Relaxed crystal structures

SrIr2In3 (P6/mmm), relaxed in r2SCAN:
{"group": "P6/mmm", "cell": {"a": 6.14, "c": 4.145}, "sites": [["Sr", "1a", 0, 0, 0], ["Ir", "2c", "1/3", "2/3", 0], ["In", "3g", 0.5, 0, 0.5]]}

SrIr2In3 (P6/mmm), no spin, relaxed in r2SCAN:
{"group": "P6/mmm", "cell": {"a": 10.067, "c": 4.479}, "sites": [["Sr", "1a", 0, 0, 0], ["Sr", "2d", "1/3", "2/3", 0.5], ["Ir", "6l", 0.1805, 0.361, 0], ["In", "3f", 0.5, 0, 0], ["In", "6k", 0.2947, 0, 0.5]]}

SrPt2In3 (P6/mmm), relaxed in r2SCAN:
{"group": "P6/mmm", "cell": {"a": 10.19, "c": 4.516}, "sites": [["Sr", "1a", 0, 0, 0], ["Sr", "2d", "1/3", "2/3", 0.5], ["Pt", "6l", 0.1862, 0.3724, 0], ["In", "3f", 0.5, 0, 0], ["In", "6k", 0.2956, 0, 0.5]]}

SrCu2In3 (P6/mmm), relaxed in r2SCAN:
{"group": "P6/mmm", "cell": {"a": 10.166, "c": 4.403}, "sites": [["Sr", "1a", 0, 0, 0], ["Sr", "2d", "1/3", "2/3", 0.5], ["Cu", "6l", 0.1907, 0.3814, 0], ["In", "3f", 0.5, 0, 0], ["In", "6k", 0.2871, 0, 0.5]]}

SrIr2ZnIn2 (P6/mmm), relaxed in r2SCAN:
{"group": "P6/mmm", "cell": {"a": 9.809, "c": 4.409}, "sites": [["Sr", "1a", 0, 0, 0], ["Sr", "2d", "1/3", "2/3", 0.5], ["Ir", "6l", 0.1863, 0.3726, 0], ["Zn", "3f", 0.5, 0, 0], ["In", "6k", 0.303, 0, 0.5]]}

SrPt2ZnIn2 (P6/mmm), no spin, relaxed in r2SCAN:
{"group": "P6/mmm", "cell": {"a": 9.873, "c": 4.476}, "sites": [["Sr", "1a", 0, 0, 0], ["Sr", "2d", "1/3", "2/3", 0.5], ["Pt", "6l", 0.1886, 0.3772, 0], ["Zn", "3f", 0.5, 0, 0], ["In", "6k", 0.3135, 0, 0.5]]}

SrAg3In2 (P6/mmm), relaxed in r2SCAN:
{"group": "P6/mmm", "cell": {"a": 5.934, "c": 4.622}, "sites": [["Sr", "1a", 0, 0, 0], ["In", "2c", "1/3", "2/3", 0], ["Ag", "3g", 0.5, 0, 0.5]]}

SrAg3In2 (P6/mmm), no spin, relaxed in r2SCAN:
{"group": "P6/mmm", "cell": {"a": 10.253, "c": 4.651}, "sites": [["Sr", "1a", 0, 0, 0], ["Sr", "2d", "1/3", "2/3", 0.5], ["Ag", "6l", 0.185, 0.37, 0], ["Ag", "3f", 0.5, 0, 0], ["In", "6k", 0.3118, 0, 0.5]]}

SrAg4In (P-6m2), relaxed in r2SCAN:
{"group": "P-6m2", "cell": {"a": 5.814, "c": 4.616}, "sites": [["Sr", "1a", 0, 0, 0], ["In", "1c", "1/3", "2/3", 0], ["Ag", "1e", "2/3", "1/3", 0], ["Ag", "3k", 0.502, 0.498, 0.5]]}

SrAg4In (P-62m), no spin, relaxed in r2SCAN:
{"group": "P-62m", "cell": {"a": 10.145, "c": 4.576}, "sites": [["Sr", "1a", 0, 0, 0], ["Sr", "2d", "1/3", "2/3", 0.5], ["Ag", "6j", 0.1919, 0.3713, 0], ["Ag", "3f", 0.4949, 0, 0], ["In", "3g", 0.3036, 0, 0.5], ["Ag", "3g", 0.693, 0, 0.5]]}

Sr3Ag13In2 (Cmmm), relaxed in r2SCAN:
{"group": "Cmmm", "cell": {"a": 9.879, "b": 17.732, "c": 4.602}, "sites": [["Sr", "2a", 0, 0, 0], ["Sr", "4j", 0, 0.3239, 0.5], ["Ag", "4i", 0, 0.181, 0], ["Ag", "8p", 0.2799, 0.0962, 0], ["Ag", "2b", 0.5, 0, 0], ["Ag", "4e", 0.25, 0.25, 0], ["In", "4h", 0.312, 0, 0.5], ["Ag", "8q", 0.1484, 0.1457, 0.5]]}

SrAg2In3 (P6/mmm), relaxed in r2SCAN:
{"group": "P6/mmm", "cell": {"a": 10.524, "c": 4.636}, "sites": [["Sr", "1a", 0, 0, 0], ["Sr", "2d", "1/3", "2/3", 0.5], ["Ag", "6l", 0.1935, 0.387, 0], ["In", "3f", 0.5, 0, 0], ["In", "6k", 0.285, 0, 0.5]]}
